Relaxed surfaces of MnAl2B (Cmcm)

Miller indices refer to the conventional cell with roughly a = 2.9 Å, b = 23.1 Å, c = 2.9 Å. A slab's termination, or an adsorbate's site, needn't be the most stable one. Unless it was free, the lattice is the bulk crystal's, which may come from another functional.

A (010) slab with H added as an adsorbate (24 Al, 12 B, 1 H and 12 Mn atoms), relaxed in r2SCAN with the first 24 atoms held:
49
Lattice="2.8319 5.5932 0 -5.6638 5.5932 0 0 0 24.0823" pbc="T T F"
Al -0.708 2.788 5.879
Al -3.54 5.585 5.879
Al -0.708 5.585 5.879
Al 2.124 5.585 5.879
Al -3.54 8.381 5.879
Al -0.708 8.381 5.879
Al -2.124 4.186 7.938
Al 0.708 4.186 7.938
Al -4.956 6.983 7.938
Al -2.124 6.983 7.938
Al 0.708 6.983 7.938
Al -2.124 9.779 7.938
Mn -0.708 2.788 9.61
Mn -3.54 5.584 9.61
Mn -0.708 5.584 9.61
Mn 2.124 5.584 9.61
Mn -3.54 8.381 9.61
Mn -0.708 8.381 9.61
B -2.124 4.186 10.3
B 0.708 4.186 10.3
B -4.956 6.982 10.3
B -2.124 6.982 10.3
B 0.708 6.982 10.3
B -2.124 9.779 10.3
B -0.708 1.389 11.279
B -3.54 4.186 11.285
B -0.706 4.185 11.277
B -3.539 6.981 11.282
B -0.708 6.983 11.283
B -3.542 9.78 11.276
Mn -2.116 2.787 11.985
Mn 0.708 2.788 11.956
Mn -4.964 5.585 11.985
Mn -2.115 5.58 11.982
Mn 0.708 5.584 11.956
Mn -2.133 8.385 11.981
Al -0.708 1.39 13.634
Al -3.54 4.186 13.641
Al -0.672 4.184 13.646
Al 2.087 4.188 13.645
Al -3.538 6.992 13.633
Al -0.709 6.973 13.633
Al -2.14 2.757 15.694
Al 0.715 2.807 15.692
Al -4.935 5.615 15.692
Al -2.134 5.59 15.67
Al 0.707 5.565 15.692
Al -2.109 8.372 15.668
H 0.714 4.186 16.814

A (010) slab with N added as an adsorbate (24 Al, 12 B, 12 Mn and 1 N atoms, net moment 0.6 μB), relaxed in r2SCAN with the first 24 atoms held:
49
Lattice="2.8319 5.5932 0 -5.6638 5.5932 0 0 0 24.0823" pbc="T T F"
Al -0.708 2.788 5.879
Al -3.54 5.585 5.879
Al -0.708 5.585 5.879
Al 2.124 5.585 5.879
Al -3.54 8.381 5.879
Al -0.708 8.381 5.879
Al -2.124 4.186 7.938
Al 0.708 4.186 7.938
Al -4.956 6.983 7.938
Al -2.124 6.983 7.938
Al 0.708 6.983 7.938
Al -2.124 9.779 7.938
Mn -0.708 2.788 9.61
Mn -3.54 5.584 9.61
Mn -0.708 5.584 9.61
Mn 2.124 5.584 9.61
Mn -3.54 8.381 9.61
Mn -0.708 8.381 9.61
B -2.124 4.186 10.3
B 0.708 4.186 10.3
B -4.956 6.982 10.3
B -2.124 6.982 10.3
B 0.708 6.982 10.3
B -2.124 9.779 10.3
B -0.708 1.386 11.274
B -3.539 4.189 11.282
B -0.708 4.185 11.274
B -3.541 6.984 11.276
B -0.706 6.98 11.274
B -3.54 9.784 11.274
Mn -2.126 2.779 11.975
Mn 0.705 2.787 11.958
Mn -4.957 5.588 12.007
Mn -2.127 5.586 11.98
Mn 0.714 5.586 12.015
Mn -2.121 8.383 11.953
Al -0.678 1.412 13.646
Al -0.711 4.177 13.572
Al -3.507 7.041 13.616
Al -0.725 7.047 13.609
Al -3.519 9.729 13.595
Al -3.537 4.193 13.664
N -0.794 1.248 15.595
Al 0.75 5.416 15.627
Al -1.977 5.669 15.601
Al -4.665 6.325 16.033
Al -1.068 3.08 16.07
Al -3.476 8.723 16.129
Al -3.696 3.796 16.38

A (010) slab (24 Al, 12 B and 12 Mn atoms, net moment 1.2 μB), relaxed in r2SCAN with the first 24 atoms held:
48
Lattice="2.8319 5.5932 0 -5.6638 5.5932 0 0 0 24.0823" pbc="T T F"
Al -0.708 2.788 5.879
Al -3.54 5.585 5.879
Al -0.708 5.585 5.879
Al 2.124 5.585 5.879
Al -3.54 8.381 5.879
Al -0.708 8.381 5.879
Al -2.124 4.186 7.938
Al 0.708 4.186 7.938
Al -4.956 6.983 7.938
Al -2.124 6.983 7.938
Al 0.708 6.983 7.938
Al -2.124 9.779 7.938
Mn -0.708 2.788 9.61
Mn -3.54 5.584 9.61
Mn -0.708 5.584 9.61
Mn 2.124 5.584 9.61
Mn -3.54 8.381 9.61
Mn -0.708 8.381 9.61
B -2.124 4.186 10.3
B 0.708 4.186 10.3
B -4.956 6.982 10.3
B -2.124 6.982 10.3
B 0.708 6.982 10.3
B -2.124 9.779 10.3
B -0.708 1.387 11.279
B -3.54 4.188 11.276
B -0.708 4.188 11.276
B -3.54 6.98 11.279
B -0.708 6.98 11.279
B -3.54 9.782 11.276
Mn -2.124 2.786 11.95
Mn 0.708 2.786 11.952
Mn -4.956 5.586 12.017
Mn -2.124 5.586 12.02
Mn 0.708 5.586 12.022
Mn -2.124 8.379 11.953
Al -3.543 4.139 13.622
Al -0.712 4.138 13.621
Al -3.541 9.734 13.622
Al -0.707 1.443 13.653
Al -3.541 7.033 13.655
Al -0.706 7.036 13.651
Al -4.958 5.548 15.684
Al -2.129 5.539 15.677
Al 0.708 5.55 15.675
Al -0.698 2.915 16.057
Al -3.528 8.507 16.053
Al -0.698 8.494 16.055
